Relaxed structures from a DFT study of interstitial Cl in amorphous In-Ga oxide (In:Ga = 2:1)

They can include metastable forms and reference structures, such as a clean host or a free molecule. Learned potentials proposed many of the starting structures, and made any amorphous part.

A periodic cell (ClGa24In48O108, charge -1), relaxed in r2SCAN:
181
Lattice="13.2524 0 0 0 13.2524 0 0 0 13.2524" pbc="T T T"
O 13.151 0.819 0.102
O 6.554 10.886 0.25
O 10.468 2.156 0.476
Ga 12.241 2.609 0.499
O 11.983 4.542 0.464
Ga 0.524 5.177 0.496
Ga 10.186 4.98 0.628
O 11.666 11.351 0.598
O 1.799 3.888 0.772
In 4.05 0.147 0.895
O 4.825 8.946 0.878
O 9.39 9.535 0.906
O 0.993 10.096 0.916
Ga 3.676 7.431 0.986
O 3.166 11.571 1.129
O 7.422 6.769 1.223
Ga 12.345 12.887 1.219
O 8.327 12.746 1.294
O 2.713 1.611 1.476
O 4.467 5.869 1.496
In 3.688 3.777 1.629
O 7.531 2.586 1.891
In 9.264 7.697 1.851
In 0.564 8.248 1.856
In 9.851 11.301 1.851
In 9.242 1.266 2.013
O 0.877 6.207 1.952
Ga 1.612 11.285 2.144
O 12.826 2.469 2.236
Ga 6.007 6.495 2.344
In 6.537 11.388 2.274
O 9.73 5.318 2.379
O 2.82 8.296 2.425
O 10.942 13.228 2.431
O 5.347 13.158 2.528
O 11.425 7.799 2.591
O 0.397 12.688 2.594
In 1.3 1.505 3.062
O 4.762 3.063 3.21
O 8.197 10.66 3.244
O 5.746 7.961 3.434
Ga 4.222 9.077 3.399
In 6.272 1.561 3.519
In 8.273 4.264 3.483
O 6.423 5.266 3.649
O 0.266 9.399 3.624
O 10.02 2.594 3.678
Ga 11.841 2.962 3.736
O 5.132 10.667 3.667
O 10.915 10.793 3.711
O 2.458 11.002 3.692
In 1.169 5.229 3.827
O 8.954 7.643 3.899
Ga 11.72 9.138 3.863
O 8.284 0.419 3.99
O 1.862 3.312 3.979
O 12.313 4.7 4.088
In 10.828 6.23 4.082
In 12.001 12.682 4.231
O 3.437 5.597 4.336
In 3.945 12.368 4.303
Ga 4.91 4.464 4.446
O 2.507 0.671 4.546
O 12.642 1.46 4.628
O 7.413 2.864 4.771
In 7.255 8.115 4.895
In 9.028 11.583 4.852
O 0.936 6.904 5.018
O 5.276 0.51 5.119
Ga 8.919 1.818 5.07
O 9.423 5.086 5.143
O 3.576 8.751 5.201
In 1.675 9.887 5.222
O 11.423 7.973 5.326
In 2.853 2.401 5.706
O 10.475 12.845 5.663
In 2.853 6.832 5.906
O 4.582 3.543 5.989
Cl 12.918 11.188 6.033
O 3.237 11.382 6.217
O 7.006 6.449 6.269
O 6.461 9.369 6.297
O 9.09 9.88 6.266
O 8.083 12.216 6.642
In 12.872 1.708 6.688
Ga 8.697 5.742 6.657
Ga 10.325 8.636 6.719
In 6.282 -0.001 6.752
O 9.353 1.821 6.814
In 13.169 7.488 6.807
In 4.516 9.805 6.843
O 1.256 3.084 6.982
O 1.541 8.809 7.033
O 11.911 3.438 7.179
O 0.893 0.257 7.316
Ga 7.565 10.494 7.343
Ga 9.777 0.08 7.356
O 1.561 5.899 7.516
O 4.125 6.693 7.54
O 9.354 7.291 7.497
O 3.474 1.455 7.657
Ga 0.136 4.569 7.696
O 12.119 5.975 7.68
O 11.825 8.904 7.738
O 5.692 11.502 7.671
In 2.786 12.72 7.732
Ga 5.913 6.402 7.763
O 6.649 1.585 7.877
In 5.108 2.976 7.964
O 11.451 0.74 8.094
O 9.246 4.769 8.147
O 6.285 4.694 8.336
In 10.369 2.907 8.425
In 12.904 12.556 8.716
O 3.445 3.993 8.767
Ga 2.947 5.809 8.827
O 4.013 9.577 8.86
O 1.421 11.423 8.866
O 8.95 13.117 9.017
In 1.977 2.51 9.069
In 10.578 6.201 9.096
In 1.822 9.417 9.082
O 7.529 10.146 9.131
O 11.293 11.238 9.128
O 6.241 7.537 9.156
O 0.568 4.065 9.442
Ga 11.595 9.443 9.508
In 5.438 11.041 9.74
O 3.724 12.58 9.72
In 7.398 1.108 9.784
O 8.742 2.704 9.791
In 7.728 4.518 9.759
O 2.339 7.541 9.789
In 8.091 8.248 9.793
O 10.24 8.197 9.891
O 0.817 0.886 10.032
O 5.586 2.37 10.161
O 13.231 9.019 10.268
O 11.059 3.77 10.358
O 3.968 5.855 10.442
O 8.613 6.258 10.505
In 4.564 7.838 10.486
In 10.223 12.382 10.464
O 12.028 6.234 10.65
O 6.316 12.731 10.662
In 1.888 12.284 10.838
Ga 12.756 4.437 10.902
In 4.512 0.819 11.046
O 2.981 2.557 11.025
O 10.996 0.925 11.104
In 4.544 4.047 11.116
O 12.983 12.178 11.249
Ga 12.779 0.863 11.441
In 1.056 7.397 11.428
O 4.896 9.825 11.44
O 1.88 10.332 11.522
O 6.629 4.457 11.598
In 9.804 2.598 11.706
O 11.01 9.736 11.689
O 7.932 8.888 11.848
In 11.174 7.613 11.923
O 9.017 11.708 11.933
O 8.013 1.435 12.017
O 13.137 2.794 12.015
O 0.82 5.413 11.974
O 5.863 7.381 12.14
O 2.839 0.222 12.303
In 7.61 6.207 12.426
Ga 9.293 9.976 12.388
In 12.976 10.322 12.397
In 7.305 12.712 12.638
Ga 6.175 9.16 12.748
In 1.909 2.171 12.764
O 2.689 7.844 12.759
O 8.866 4.224 12.87
O 5.611 0.764 12.956
O 12.969 8.089 12.989
In 3.227 9.959 13.028
In 6.793 2.81 13.111
O 4.739 3.35 13.157
O 9.872 6.744 13.246

A periodic cell (ClGa24In48O108, charge -1), relaxed in HSE06:
181
Lattice="13.2524 0 0 0 13.2524 0 0 0 13.2524" pbc="T T T"
O 13.128 0.824 0.124
O 6.538 10.91 0.246
O 10.468 2.148 0.483
Ga 12.238 2.603 0.514
O 11.984 4.532 0.485
Ga 0.519 5.182 0.497
Ga 10.185 4.983 0.622
O 11.649 11.361 0.619
O 1.844 3.931 0.731
In 4.046 0.164 0.881
O 4.842 8.965 0.852
O 9.369 9.55 0.918
Ga 3.729 7.447 0.991
O 0.984 10.116 0.953
O 3.162 11.59 1.108
O 7.428 6.754 1.213
Ga 12.335 12.891 1.238
O 8.351 12.757 1.262
O 2.708 1.627 1.455
O 4.495 5.88 1.496
In 3.726 3.801 1.578
In 9.254 7.705 1.841
O 7.526 2.572 1.873
In 0.66 8.251 1.853
In 9.843 11.31 1.86
In 9.241 1.264 2.014
O 0.858 6.205 1.966
Ga 1.626 11.322 2.141
O 12.841 2.475 2.248
In 6.526 11.404 2.264
O 9.709 5.298 2.37
Ga 6.033 6.486 2.356
O 2.86 8.296 2.429
O 10.942 13.232 2.45
O 5.346 13.17 2.502
O 11.363 7.785 2.597
O 0.401 12.707 2.597
In 1.319 1.526 3.057
O 4.75 3.073 3.177
O 8.191 10.719 3.234
O 5.747 7.952 3.439
Ga 4.235 9.072 3.429
In 6.265 1.564 3.5
In 8.265 4.263 3.478
O 0.277 9.327 3.633
O 5.114 10.679 3.643
O 10.021 2.597 3.67
Ga 11.842 2.963 3.74
O 6.413 5.252 3.658
O 10.924 10.786 3.702
O 2.442 11.02 3.699
In 1.143 5.223 3.837
Ga 11.722 9.125 3.836
O 8.902 7.628 3.882
O 8.298 0.43 3.979
O 1.803 3.31 4.04
O 12.29 4.707 4.08
In 10.802 6.228 4.059
In 11.992 12.694 4.238
In 3.937 12.373 4.308
Ga 4.885 4.446 4.438
O 3.423 5.586 4.362
O 2.531 0.699 4.526
O 12.613 1.466 4.656
O 7.407 2.858 4.743
In 7.237 8.085 4.913
In 9.029 11.584 4.853
O 5.315 0.471 5.086
Ga 8.917 1.828 5.053
O 9.411 5.087 5.129
O 0.942 6.864 5.056
O 3.568 8.753 5.217
In 1.672 9.886 5.214
O 11.413 7.97 5.308
In 2.818 2.401 5.735
O 10.479 12.812 5.674
In 2.85 6.821 5.927
O 4.572 3.501 5.972
Cl 12.933 11.192 5.998
O 3.236 11.405 6.22
O 7.012 6.443 6.293
O 6.451 9.378 6.274
O 9.079 9.887 6.258
O 8.077 12.217 6.628
In 12.865 1.72 6.705
Ga 8.705 5.732 6.651
Ga 10.321 8.651 6.689
In 6.289 13.251 6.736
O 9.37 1.835 6.793
In 13.148 7.5 6.791
In 4.52 9.839 6.827
O 1.249 3.076 7.026
O 1.515 8.813 7.02
O 11.926 3.445 7.227
Ga 9.78 0.099 7.34
O 0.874 0.245 7.302
Ga 7.555 10.497 7.327
O 9.376 7.285 7.45
O 4.134 6.661 7.539
O 1.576 5.904 7.559
O 3.45 1.445 7.666
Ga 0.146 4.583 7.737
O 12.145 5.996 7.702
O 11.809 8.92 7.717
O 5.7 11.514 7.658
In 2.761 12.718 7.747
Ga 5.918 6.387 7.781
O 6.623 1.574 7.871
In 5.102 2.972 7.953
O 11.449 0.738 8.091
O 9.262 4.786 8.159
In 10.371 2.916 8.44
O 6.29 4.681 8.353
In 12.912 12.577 8.727
O 3.456 3.977 8.77
Ga 2.969 5.793 8.838
O 4.004 9.612 8.82
O 1.411 11.418 8.883
O 8.945 13.132 8.995
In 1.976 2.515 9.093
In 10.56 6.27 9.05
In 1.829 9.408 9.054
O 7.504 10.137 9.109
O 6.236 7.544 9.154
O 11.342 11.246 9.185
O 0.582 4.075 9.476
Ga 11.613 9.434 9.498
In 5.431 11.046 9.72
O 3.71 12.573 9.727
In 7.387 1.115 9.769
O 8.733 2.704 9.784
In 7.745 4.523 9.762
O 2.412 7.581 9.83
In 8.07 8.272 9.826
O 10.22 8.236 9.871
O 0.796 0.873 10.034
O 5.576 2.349 10.155
O 13.249 8.944 10.212
O 11.091 3.641 10.382
In 10.189 12.385 10.437
O 3.973 5.834 10.455
O 8.574 6.282 10.502
In 4.582 7.821 10.486
O 6.317 12.73 10.641
O 11.889 6.159 10.657
Ga 12.731 4.425 10.909
In 1.89 12.258 10.857
In 4.51 0.804 11.04
O 2.987 2.557 11.029
O 10.998 0.869 11.141
In 4.565 4.026 11.099
O 13.038 12.166 11.322
O 4.899 9.819 11.413
Ga 12.781 0.838 11.468
In 1.113 7.449 11.453
O 6.643 4.445 11.589
O 1.87 10.309 11.551
In 9.809 2.561 11.711
O 11.034 9.694 11.719
In 11.212 7.593 11.936
O 7.933 8.919 11.853
O 9.009 11.685 11.9
O 8.009 1.427 11.999
O 13.163 2.791 12.043
O 0.742 5.484 11.976
O 5.88 7.394 12.13
O 2.834 0.233 12.291
In 7.602 6.191 12.422
Ga 9.319 9.973 12.399
In 12.966 10.332 12.452
In 7.31 12.705 12.622
Ga 6.185 9.182 12.727
In 1.912 2.185 12.757
O 2.683 7.86 12.819
O 5.605 0.745 12.934
O 8.882 4.217 12.852
O 12.998 8.114 12.987
In 3.247 9.969 13.023
In 6.812 2.797 13.096
O 4.778 3.351 13.137
O 9.887 6.75 13.25
